Relaxed structures: amorphous SiO2/HfO2 with an oxide layer of 50% In and 50% P

Each slab has the added oxide between SiO2 below and HfO2 above. Learned potentials melted, quenched and relaxed it. DFT then relaxed only its middle, for up to 12 steps.

A slab (Hf24In4O112P4Si24), relaxed in r2SCAN:
168
Lattice="10.5 0 0 0 10.5 0 0 0 30" pbc="T T F"
O 1.223 1.496 5.417
O 0.797 4.043 5.41
O 8.543 4.627 5.386
O 10.306 6.548 5.408
O 5.775 4.204 5.647
O 3.434 2.932 5.702
O 0.224 9.252 5.746
Si 10.056 5 5.891
Si 1.808 2.898 6.026
Si 1.114 0.074 6.199
Si 7.151 4.893 6.21
O 6.842 6.506 6.242
O 2.092 7.518 6.238
Si 0.482 7.724 6.29
O 2.669 10.062 6.252
O 4.549 8.046 6.548
Si 4.738 3.371 6.604
Si 3.081 8.616 6.886
Si 5.918 7.465 7.179
O 5.706 2.26 7.375
O 10.038 4.964 7.522
O 0.391 0.531 7.567
O 1.788 3.089 7.664
O 7.397 4.171 7.657
O 6.677 8.809 7.661
O 8.363 1.619 7.752
O 4.088 4.281 7.801
O 0.072 7.45 7.866
Si 7.131 2.637 8.141
Si 9.507 0.617 8.374
Si 2.647 4.184 8.536
O 1.87 5.605 8.526
Si 0.286 5.98 8.546
O 5.611 6.534 8.472
O 2.691 8.867 8.451
O 8.942 9.605 8.479
Si 7.537 9.067 9.007
O 6.937 2.481 9.742
O 10.054 1.244 9.788
O 7.459 5.294 9.945
Si 6.357 6.44 9.889
Si 3.02 9.456 9.895
O 2.868 3.575 10.001
O 10.073 6.109 10.012
O 7.323 7.766 9.969
O 6.968 10.224 9.956
O 4.406 10.327 9.97
O 9.419 3.73 10.19
O 1.925 10.395 10.649
Si 8.896 5.177 10.653
O 3.223 8.155 10.839
Si 9.991 2.406 10.902
O 5.194 6.105 10.971
Si 5.703 10.262 10.955
Si 7.149 2.189 11.324
Si 2.547 3.246 11.542
O 0.893 2.991 11.589
O 6.096 1.056 11.825
O 8.704 1.938 11.826
O 5.441 9.002 11.966
O 3.091 1.81 12.088
O 6.641 3.481 12.121
Si 2.231 0.403 12.18
O 8.512 5.322 12.25
O 3.399 4.468 12.323
Si 3.927 8.452 12.269
Si 4.551 5.661 12.405
O 3.112 9.715 12.929
O 0.884 0.652 13.001
O 3.859 7.024 13.042
Si 7.251 4.628 13.06
O 5.862 5.447 13.369
O 10.345 7.644 13.643
O 7.827 4.063 14.463
In 0.505 0.505 14.93
P 0.297 7.704 15.022
O 8.996 0.21 15.062
O 4.644 8.668 15.112
O 1.183 9.045 15.333
O 1.406 6.618 15.53
O 6.762 9.853 15.619
O 6.576 7.359 16.041
In 2.938 8.063 16.018
P 5.837 8.678 16.084
P 8.054 0.112 16.249
O 9.808 7.552 16.194
Hf 8.018 3.493 16.282
O 1.569 1.571 16.374
O 9.926 2.701 16.435
O 7.505 1.494 16.621
P 0.784 2.659 17.139
O 6.351 4.145 17.112
O 9.035 5.177 17.088
O 1.46 4.056 17.18
Hf 0.314 6.188 17.445
O 8.604 9.799 17.384
O 5.236 8.983 17.457
In 7.259 6.192 17.576
O 2.227 7.778 17.875
O 0.671 2.313 18.651
O 10.295 7.587 18.917
In 5.321 3.826 19.024
O 7.21 7.819 19.042
O 3.565 2.524 19.119
O 0.456 5.197 19.223
O 3.603 5.152 19.19
O 6.915 5.18 19.333
O 3.61 10.071 19.302
O 0.161 10.195 19.298
O 7.165 10.415 19.418
Hf 2 3.826 19.536
Hf 1.818 9.044 19.453
Hf 8.862 9.124 19.465
Hf 5.525 9.243 19.501
O 5.658 2.335 20.47
O 8.963 2.289 20.516
O 5.158 7.639 20.579
Hf 0.123 1.212 20.731
Hf 3.634 1.183 20.689
O 1.93 7.554 20.714
Hf 7.165 6.409 20.832
Hf 10.481 6.403 20.787
Hf 7.303 1.312 20.869
Hf 3.665 6.282 20.855
O 1.826 2.365 20.955
O 8.86 7.72 20.974
O 1.923 10.348 21.203
O 5.331 10.394 21.246
O 1.941 5.043 21.273
O 5.366 5.193 21.345
O 8.878 5.234 21.288
O 8.963 10.331 21.252
O 0.136 1.038 22.912
O 3.642 1.034 22.907
O 7.147 1.035 22.907
O 0.145 6.29 22.921
O 3.651 6.289 22.912
O 7.146 6.288 22.916
O 0.143 3.764 23.11
O 3.646 3.761 23.098
O 7.145 3.76 23.107
O 0.141 9.01 23.113
O 3.642 9.009 23.106
O 7.145 9.007 23.108
Hf 1.896 4.88 23.396
Hf 5.396 4.878 23.395
Hf 8.893 4.88 23.402
Hf 1.892 10.127 23.395
Hf 5.394 10.123 23.389
Hf 8.892 10.127 23.396
Hf 0.142 2.292 24.496
Hf 3.644 2.292 24.488
Hf 7.142 2.287 24.493
Hf 0.143 7.543 24.506
Hf 3.644 7.54 24.499
Hf 7.143 7.54 24.502
O 1.891 0.999 24.863
O 5.394 0.996 24.858
O 8.889 0.997 24.869
O 1.897 3.44 24.918
O 5.391 3.437 24.919
O 8.891 3.439 24.926
O 1.902 6.248 24.871
O 5.395 6.245 24.872
O 8.892 6.247 24.878
O 1.893 8.691 24.926
O 5.393 8.689 24.922
O 8.891 8.691 24.93

A slab (Hf24In4O112P4Si24), relaxed in r2SCAN:
168
Lattice="10.5 0 0 0 10.5 0 0 0 30" pbc="T T F"
O 5.078 5.465 5.45
O 4.267 8.167 5.396
O 4.216 2.88 5.525
O 3.462 0.288 5.639
O 9.48 2.924 5.837
O 1.594 2.156 5.919
O 6.843 3.628 5.889
O 1.657 8.867 6.035
Si 5.261 3.991 6.15
Si 5.203 6.975 6.075
Si 3.259 9.254 6.147
Si 3.172 1.799 6.196
O 6.788 7.422 6.178
O 10.28 0.239 6.272
O 8.656 5.58 6.359
O 9.494 8.159 6.408
Si 0.085 1.847 6.468
Si 8.335 3.964 6.463
Si 8.275 7.118 6.84
Si 0.212 9.227 6.759
O 4.516 6.729 7.515
O 3.715 9.208 7.717
O 3.427 1.845 7.807
O 4.916 3.97 7.762
O 8.313 3.641 8.044
O 0.013 2.103 8.069
O 0.502 9.185 8.377
O 8.092 7.309 8.46
Si 3.869 7.798 8.515
Si 4.4 2.756 8.735
Si 9.313 2.744 8.938
O 2.362 7.375 8.943
O 5.733 1.923 9.13
Si 1.026 8.087 9.424
O 8.349 1.629 9.609
O 10.446 6.891 9.594
Si 8.871 7.112 9.899
O 4.551 7.899 9.941
O 3.621 3.272 10.021
O 9.976 3.714 10.052
Si 6.894 1.893 10.273
O 8.312 5.821 10.712
O 1.3 8.98 10.742
O 5.799 5.764 10.779
O 8.869 8.47 10.822
O 6.945 3.385 10.989
Si 5.229 7.211 11.219
O 6.652 0.62 11.254
Si 7.083 4.961 11.338
O 1.431 2.825 11.475
Si 3.008 3.092 11.501
O 6.287 8.358 11.537
Si 0.066 3.703 11.56
O 9.694 0.325 11.982
O 3.659 1.728 12.136
O 3.266 4.553 12.168
Si 9.201 9.288 12.19
Si 6.446 9.817 12.212
O 0.294 5.089 12.314
Si 1.481 8.674 12.305
O 1.934 7.13 12.437
O 9.508 2.885 12.471
O 4.373 6.894 12.555
Si 3.055 6 12.865
O 2.478 9.81 12.897
O 7.129 5.098 12.985
O 10.478 8.617 12.99
O 7.817 9.455 13.032
O 5.074 10.116 13.009
Si 3.664 0.409 13.096
Si 9.571 1.444 13.158
O 0.438 1.312 14.087
O 8.277 1.313 14.069
In 0.325 5.771 14.22
O 8.838 6.377 14.325
O 2.528 5.726 14.367
P 7.434 5.796 14.354
O 3.541 0.991 14.613
O 6.397 6.884 14.615
O 4.218 3.418 14.937
O 5.897 1.453 15.11
P 4.498 1.989 15.365
O 7.315 4.73 15.459
P 0.607 1.625 15.631
O 1.268 2.989 15.736
Hf 7.745 0.949 15.919
In 2.712 4.523 16.136
O 7.865 9.287 16.136
O 1.463 0.512 16.229
O 9.702 1.583 16.235
O 0.704 5.654 16.245
In 5.524 7.342 16.437
O 4.159 1.912 16.846
O 4.264 5.728 16.875
O 10.155 9.172 17.043
O 7.276 2.322 17.226
O 5.239 9.168 17.155
Hf 7.02 4.211 17.404
P 8.689 9.133 17.424
In 10.404 6.47 17.921
Hf 1.331 9.99 18.003
O 6.434 6.278 18.14
O 8.57 7.788 18.236
O 8.198 10.371 18.228
O 8.726 4.549 18.307
O 1.417 7.811 18.399
O 2.948 4.009 18.47
O 3.163 0.275 18.576
O 0.248 0.904 18.734
O 5.538 3.764 18.724
Hf 4.169 2.178 18.833
O 3.967 7.595 18.932
Hf 4.516 5.596 18.978
Hf 4.737 9.523 19.023
O 5.622 0.94 19.461
O 0.456 5.211 19.561
Hf 7.149 7.12 20.046
O 6.512 9.056 20.015
Hf 7.479 0.451 20.125
Hf 9.321 4.078 20.127
Hf 2.364 7.811 20.217
O 1.183 9.504 20.171
Hf 1.973 4.037 20.277
Hf 0.26 0.628 20.647
O 8.477 2.213 20.606
O 0.446 2.781 20.598
O 3.027 5.812 20.618
O 5.693 6.038 20.551
O 3.324 2.531 20.652
O 8.621 5.892 20.737
O 3.622 9.238 20.788
O 9.037 9.843 20.764
O 2.029 0.666 22.376
O 7.278 0.663 22.376
O 2.029 4.164 22.377
O 7.276 4.165 22.378
O 2.029 7.665 22.375
O 7.279 7.661 22.375
O 4.556 0.665 22.577
O 9.809 0.662 22.576
O 4.556 4.168 22.576
O 9.806 4.159 22.577
O 4.557 7.665 22.574
O 9.807 7.662 22.573
Hf 3.446 2.416 22.86
Hf 8.695 2.41 22.861
Hf 3.445 5.917 22.861
Hf 8.696 5.911 22.86
Hf 3.446 9.414 22.86
Hf 8.697 9.413 22.86
Hf 0.785 0.66 23.963
Hf 6.031 0.663 23.963
Hf 0.782 4.159 23.963
Hf 6.031 4.165 23.964
Hf 0.781 7.661 23.962
Hf 6.034 7.663 23.962
O 2.08 2.412 24.334
O 7.326 2.412 24.332
O 2.08 5.915 24.334
O 7.33 5.916 24.335
O 2.08 9.412 24.334
O 7.329 9.416 24.332
O 4.886 2.417 24.389
O 10.139 2.41 24.388
O 4.889 5.917 24.387
O 10.139 5.911 24.385
O 4.888 9.413 24.387
O 10.139 9.411 24.387

A slab (Hf24In4O112P4Si24), relaxed in r2SCAN:
168
Lattice="10.5 0 0 0 10.5 0 0 0 30" pbc="T T F"
O 6.141 0.869 5.335
O 5.346 5.989 5.513
O 4.824 8.987 5.456
O 8.602 1.873 5.622
O 6.362 3.542 5.561
O 3.577 0.885 5.955
Si 7.016 2.098 5.962
Si 4.957 0.007 6.063
O 0.947 1.643 6.096
O 10.083 3.88 6.085
O 9.335 6.486 6.146
Si 5.143 7.518 6.123
O 1.465 5.712 6.189
Si 9.977 2.309 6.431
Si 5.979 4.816 6.491
Si 10.425 5.354 6.641
O 6.708 7.78 6.603
O 1.809 9.721 6.747
Si 2.174 0.802 6.776
Si 7.979 6.825 7.021
O 3.753 7.246 6.986
O 7.331 5.355 7.21
Si 2.366 6.455 7.34
O 6.782 2.084 7.574
O 5.356 10.391 7.66
O 5.014 4.557 7.772
O 1.222 7.476 7.885
O 9.706 1.882 7.977
Si 1.21 9.049 8.095
O 10.347 5.186 8.256
O 8.545 7.534 8.341
Si 6.513 0.741 8.431
O 2.41 1.189 8.372
O 10.334 9.829 8.37
O 7.905 10.429 8.45
O 2.702 5.34 8.467
Si 9.359 0.531 8.811
Si 4.13 4.897 9.088
O 2.049 9.422 9.465
Si 2.311 0.491 9.806
Si 10.046 5.035 9.847
O 6.088 1.123 9.9
O 4.851 6.079 9.957
Si 8.329 7.342 9.95
O 4.078 3.619 10.092
O 9.998 3.478 10.232
O 8.6 5.744 10.162
O 9.253 0.955 10.361
O 6.873 7.95 10.374
O 1.217 1.368 10.63
O 3.614 0.631 10.695
O 0.645 5.76 10.796
Si 10.237 2.08 10.989
Si 5.144 0.786 11.137
O 9.305 8.074 11.056
Si 4.606 6.098 11.569
Si 4.295 3.383 11.721
O 3.027 6.098 11.728
Si 6.3 8.49 11.806
O 5.54 9.893 11.793
O 5.235 2.092 12.072
Si 1.488 6.124 12.131
O 5.12 4.709 12.259
O 5.281 7.343 12.32
O 2.891 3.22 12.405
O 10.276 2.217 12.566
O 1.26 7.657 12.606
Si 8.991 8.124 12.68
In 1.735 1.682 12.918
O 7.49 8.707 12.86
O 1.969 10.181 13.094
O 1.186 5.182 13.407
O 8.906 6.671 13.393
Si 1.072 8.967 13.515
O 9.958 9.175 13.459
In 10.077 5.511 14.499
O 2.052 2.07 14.899
O 1.456 8.588 15.109
O 9.549 3.77 15.508
O 4.54 2.96 15.972
In 5.482 4.838 16.023
O 10.137 7.198 16.119
P 1.529 1.721 16.229
O 0.254 0.9 16.309
P 0.996 7.997 16.463
O 6.769 6.22 16.771
O 1.113 3.159 16.896
P 10.062 3.576 16.93
O 2.072 7.024 16.923
O 5.795 0.96 16.987
In 8.243 7.664 16.999
O 2.632 1.103 17.097
P 5.37 2.406 17.151
O 8.309 9.773 17.182
O 6.531 3.377 17.305
O 0.627 9.099 17.462
O 10.038 4.945 17.589
O 4.37 5.415 17.631
O 9.361 2.543 17.8
Hf 9.774 0.317 18.076
O 4.511 2.431 18.547
O 6.808 8.255 18.501
Hf 6.58 10.273 18.488
Hf 2.851 6.135 18.868
Hf 5.989 6.091 18.909
O 4.39 7.505 18.948
O 8.305 6.53 19.003
O 4.594 10.21 19.018
Hf 2.973 0.879 19.056
O 7.995 1.032 19.103
O 0.948 1.287 19.136
O 0.997 7.114 19.123
O 1.497 4.579 19.55
Hf 10.101 5.704 19.462
O 9.682 9.39 19.765
O 6.631 4.231 19.854
O 4.246 5.142 20.056
Hf 8.008 2.689 20.329
O 2.542 9.771 20.305
Hf 0.835 2.866 20.435
Hf 4.817 3.343 20.448
O 9.586 4.076 20.421
Hf 7.96 8.184 20.39
Hf 0.952 8.521 20.486
Hf 4.479 8.714 20.467
O 6.485 9.607 20.527
O 2.906 2.179 20.705
O 6.254 7.024 20.854
O 2.75 7.259 20.914
O 9.726 1.723 21.016
O 6.234 1.934 20.974
O 9.787 7.111 21.011
O 1.014 3.046 22.567
O 4.508 3.048 22.565
O 8.016 3.045 22.564
O 1.013 8.295 22.562
O 4.508 8.297 22.562
O 8.016 8.296 22.56
O 1.017 0.519 22.757
O 4.516 0.523 22.756
O 8.017 0.52 22.758
O 1.018 5.768 22.758
O 4.516 5.771 22.757
O 8.018 5.769 22.752
Hf 2.766 1.64 23.05
Hf 6.267 1.637 23.048
Hf 9.768 1.637 23.05
Hf 2.766 6.888 23.049
Hf 6.268 6.887 23.043
Hf 9.768 6.886 23.045
Hf 4.516 4.305 24.148
Hf 8.018 4.303 24.145
Hf 8.017 9.55 24.145
Hf 1.016 9.55 24.147
Hf 4.515 9.554 24.146
Hf 1.017 4.302 24.151
O 2.765 3.012 24.522
O 6.265 3.013 24.516
O 9.767 3.01 24.52
O 2.764 8.262 24.518
O 6.266 8.261 24.511
O 9.766 8.259 24.515
O 2.767 0.203 24.576
O 6.266 0.202 24.575
O 9.767 0.2 24.577
O 2.769 5.455 24.578
O 6.269 5.453 24.572
O 9.765 5.453 24.574

A slab (Hf24In4O112P4Si24), relaxed in r2SCAN:
168
Lattice="10.5 0 0 0 10.5 0 0 0 30" pbc="T T F"
O 1.266 4.502 5.377
O 0.423 7.21 5.486
O 9.204 5.132 5.554
O 2.024 1.841 5.703
O 6.231 4.824 5.742
O 7.524 7.031 5.811
O 1.295 9.807 5.771
Si 0.225 5.643 5.942
O 9.134 9.117 5.926
O 6.347 9.361 5.892
O 3.734 3.728 6.086
Si 7.704 5.474 6.149
Si 2.143 3.384 6.206
Si 0.193 8.676 6.211
O 3.873 10.435 6.294
Si 2.305 0.413 6.436
Si 7.675 8.526 6.372
Si 4.957 4.532 6.771
Si 5.14 9.681 6.968
O 4.251 5.845 7.409
O 0.579 5.734 7.536
O 1.551 3.405 7.748
O 7.866 5.01 7.697
O 4.654 8.32 7.707
O 0.396 8.59 7.802
O 2.048 0.667 8.02
O 5.615 3.677 7.988
O 7.579 8.41 7.998
O 5.914 10.472 8.169
O 7.849 2.363 8.437
Si 7.139 3.821 8.517
Si 4.088 7.032 8.497
Si 1.022 4.642 8.66
O 2.556 7.418 8.847
O 10.3 1.197 8.879
Si 7.001 9.549 8.992
Si 1.189 8.236 9.15
Si 1.242 0.658 9.374
Si 8.787 1.419 9.364
O 8.21 10.446 9.493
O 2.159 5.086 9.727
O 10.337 4.068 9.778
O 4.925 6.652 9.827
O 7.178 4.363 10.02
O 1.352 9.642 9.955
O 0.224 7.352 10.058
O 6.266 9.003 10.288
O 1.913 1.65 10.44
O 8.84 2.074 10.82
O 8.599 6.486 11.121
Si 9.746 3.356 11.202
Si 7.62 5.198 11.318
Si 2.227 5.184 11.364
Si 4.94 6.572 11.462
Si 10.148 6.848 11.455
O 4.629 0.032 11.834
Si 5.779 9.372 11.778
Si 1.892 2.314 11.91
O 2.664 3.728 11.913
O 0.77 5.731 11.926
O 3.439 6.115 11.857
O 6.188 5.623 11.959
O 8.689 4.234 12.09
O 0.359 2.75 12.213
O 5.154 7.957 12.235
O 10.051 8.046 12.578
O 7.031 9.859 12.654
O 2.568 1.298 12.957
Si 3.875 0.381 13.238
O 3.658 9.525 14.025
O 4.992 1.342 14.091
P 10.001 8.089 14.147
In 7.217 0.321 14.332
O 9.49 6.605 14.467
O 0.928 8.2 14.629
O 8.99 9.097 14.633
O 3.404 3.165 15.435
O 3.898 6.857 15.411
Si 4.715 2.269 15.452
O 0.671 5.001 15.455
Hf 2.792 8.491 15.528
O 5.897 3.39 15.572
O 8.046 1.507 15.723
O 8.655 4.621 15.65
P 9.792 5.608 15.705
O 2.358 0.204 15.853
In 5 5.339 16.239
O 6.528 9.83 16.24
O 0.112 10.119 16.495
O 4.73 1.061 16.609
O 0.681 2.08 16.608
In 1.994 3.966 16.639
P 1.216 0.623 16.728
O 9.805 6.477 16.939
In 8.627 10.271 16.902
Hf 7.567 3.294 16.972
O 4.238 9.101 16.969
P 5.282 10.188 17.096
O 1.884 8.005 17.402
O 6.429 4.937 17.726
O 3.497 5.3 17.685
O 6.438 2.18 18.062
O 1.629 0.605 18.257
O 9.109 3.643 18.309
O 8.923 8.788 18.313
O 1.876 3.288 18.544
Hf 0.055 7.558 18.549
O 9.11 0.941 18.574
Hf 3.304 7.19 18.634
O 5.639 10.276 18.593
Hf 0.104 2.329 18.93
O 5.364 7.319 19.043
O 1.637 6.212 19.273
Hf 5.658 5.254 19.775
Hf 5.717 2.058 19.858
O 4.298 3.623 19.924
O 9.752 6.396 19.891
O 3.384 8.784 19.928
O 0.427 9.026 19.952
Hf 8.982 10.018 20.038
Hf 2.352 4.505 20.073
Hf 8.825 4.712 20.121
Hf 2.102 10.289 20.086
O 6.957 3.656 20.169
Hf 5.603 8.963 20.232
O 0.233 3.782 20.372
O 3.821 0.939 20.518
O 0.331 1.028 20.544
O 3.789 6.048 20.504
O 7.45 8.802 20.48
O 7.23 0.923 20.598
O 7.276 6.081 20.592
O 5.532 4.945 22.168
O 9.028 4.948 22.165
O 2.028 4.953 22.165
O 2.023 10.199 22.164
O 5.529 10.196 22.17
O 9.02 10.199 22.168
O 2.028 2.223 22.366
O 5.529 2.22 22.373
O 9.026 2.224 22.369
O 2.026 7.475 22.35
O 5.525 7.469 22.358
O 9.023 7.473 22.354
Hf 0.275 6.358 22.643
Hf 3.774 6.356 22.648
Hf 7.275 6.354 22.648
Hf 0.275 1.109 22.654
Hf 3.776 1.109 22.66
Hf 7.277 1.106 22.661
Hf 2.024 8.939 23.744
Hf 5.526 8.937 23.748
Hf 9.024 8.938 23.747
Hf 2.028 3.695 23.75
Hf 5.53 3.691 23.755
Hf 9.03 3.694 23.753
O 0.277 4.984 24.116
O 3.775 4.982 24.12
O 7.28 4.982 24.123
O 0.271 10.228 24.119
O 3.771 10.227 24.122
O 7.274 10.226 24.128
O 0.279 2.543 24.181
O 3.777 2.543 24.187
O 7.279 2.541 24.189
O 0.276 7.788 24.17
O 3.773 7.787 24.174
O 7.275 7.785 24.175

A slab (Hf24In4O112P4Si24), relaxed in r2SCAN:
168
Lattice="10.5 0 0 0 10.5 0 0 0 30" pbc="T T F"
O 4.432 2.27 5.296
O 1.666 3.479 5.413
O 6.175 0.134 5.581
O 9.395 3.806 5.64
O 7.003 2.709 5.714
Si 5.783 1.675 6.023
Si 3.135 2.977 6.029
O 8.606 9.774 5.965
O 6.801 7.912 6.238
O 7.207 5.324 6.256
O 0.163 8.031 6.288
Si 0.353 3.848 6.364
Si 7.929 3.869 6.367
Si 7.053 9.508 6.407
O 0.58 0.2 6.521
O 3.737 4.37 6.594
O 2.503 6.864 6.741
Si 10.016 9.482 6.704
O 2.725 1.775 7.034
O 0.433 5.36 6.981
Si 6.63 6.561 7.143
Si 0.928 6.899 7.194
Si 3.577 5.791 7.34
O 5.041 6.431 7.431
Si 1.262 1.297 7.524
O 0.365 2.667 7.511
O 5.627 1.62 7.657
O 8.175 3.65 7.953
O 6.676 9.743 7.98
O 9.646 9.429 8.273
O 7.392 6.573 8.588
Si 6.426 0.661 8.715
O 0.65 7.372 8.749
O 2.892 5.455 8.771
O 1.536 0.612 8.953
O 7.923 1.244 8.978
Si 7.984 2.844 9.335
Si 10.179 8.476 9.473
O 6.625 3.301 9.999
Si 7.306 7.369 10.02
O 5.516 0.452 10.062
O 3.707 3.265 10.107
O 5.981 8.372 10.077
O 3.367 9.442 10.069
Si 3.31 4.813 10.188
O 8.808 7.985 10.226
Si 1.934 10.26 10.262
O 9.207 2.88 10.402
O 0.685 9.248 10.502
Si 4.917 9.479 10.572
O 4.491 5.737 10.858
O 2.005 4.971 11.141
In 5.205 2.529 11.201
O 7.004 6.41 11.299
O 2.16 0.763 11.528
Si 9.39 2.596 11.972
Si 5.655 5.818 11.97
O 4.962 9.563 12.169
O 9.688 0.98 12.323
O 0.204 3.423 12.325
Si 1.577 4.182 12.459
O 5.902 4.338 12.54
O 2.709 3.041 12.858
O 8.221 3.139 12.913
Si 2.362 1.448 12.991
O 5.898 1.903 13.008
O 5.14 6.703 13.246
Si 6.706 3.225 13.513
O 1.323 5.375 13.539
Si 4.38 9.778 13.643
P 10.264 0.475 13.723
O 3.515 0.613 13.742
O 0.312 9.562 13.758
O 1.021 1.419 13.892
O 3.409 8.501 14.029
Si 4.164 7.109 14.45
O 5.664 9.629 14.67
O 9.237 0.766 14.768
O 6.686 3.806 14.988
P 1.618 5.701 15.032
O 3.179 5.959 14.973
O 0.907 6.975 15.412
O 4.983 7.505 15.809
O 7.343 8.071 15.784
In 1.063 9.064 15.824
O 1.361 4.494 15.862
P 5.979 8.701 15.908
O 3.972 1.399 16.422
O 7.365 1.4 16.396
O 0.87 0.572 16.505
In 7.903 3.552 16.596
O 9.017 5.385 16.708
O 9.744 8.97 16.849
Hf 9.285 0.724 16.949
Hf 8.704 7.295 17.112
O 9.652 2.702 17.229
O 5.785 9.498 17.158
Hf 5.608 1.081 17.348
O 2.586 9.113 17.286
Hf 2.424 0.937 17.708
In 0.451 4.357 17.773
O 1.703 2.688 18.387
O 6.356 2.794 18.392
O 1.735 6.051 18.457
O 8.459 0.411 18.688
Hf 2.813 7.78 18.81
O 4.322 0.81 18.878
O 4.522 6.802 18.93
O 8.037 7.135 18.859
O 1.294 0.404 19.409
O 9.922 4.986 19.534
O 1.067 7.994 19.847
P 6.267 3.201 19.898
O 4.931 3.901 20.129
O 7.429 4.137 20.144
Hf 1.281 2.362 20.405
O 3.26 9.204 20.384
Hf 1.017 5.927 20.502
Hf 8.262 5.976 20.475
Hf 8.272 0.258 20.633
O 1.903 4.169 20.628
Hf 4.659 5.852 20.621
Hf 4.598 0.085 20.721
O 6.434 9.907 20.652
O 6.379 1.972 20.843
Hf 1.086 9.637 20.901
O 9.657 9.481 20.993
O 9.922 1.769 21.13
O 2.922 6.703 21.136
O 2.911 1.505 21.222
O 6.397 6.649 21.152
O 9.839 6.803 21.29
O 1.137 0.39 22.811
O 4.638 0.394 22.811
O 8.144 0.39 22.811
O 1.135 5.64 22.812
O 4.635 5.643 22.81
O 8.144 5.641 22.811
O 1.136 2.918 23.007
O 4.633 2.921 23.004
O 8.134 2.918 23.009
O 1.133 8.168 23.01
O 4.632 8.17 23.007
O 8.13 8.167 23.009
Hf 2.884 1.807 23.294
Hf 6.383 1.808 23.295
Hf 9.885 1.805 23.294
Hf 2.882 7.058 23.296
Hf 6.381 7.057 23.297
Hf 9.882 7.055 23.297
Hf 1.136 4.392 24.396
Hf 4.633 4.393 24.394
Hf 8.137 4.392 24.395
Hf 1.134 9.643 24.396
Hf 4.633 9.643 24.396
Hf 8.134 9.641 24.396
O 2.883 0.437 24.767
O 6.385 0.437 24.765
O 9.885 0.435 24.769
O 2.886 3.246 24.82
O 6.382 3.247 24.82
O 9.885 3.246 24.818
O 2.883 5.688 24.769
O 6.385 5.686 24.766
O 9.886 5.686 24.771
O 2.884 8.497 24.821
O 6.379 8.496 24.823
O 9.881 8.495 24.821
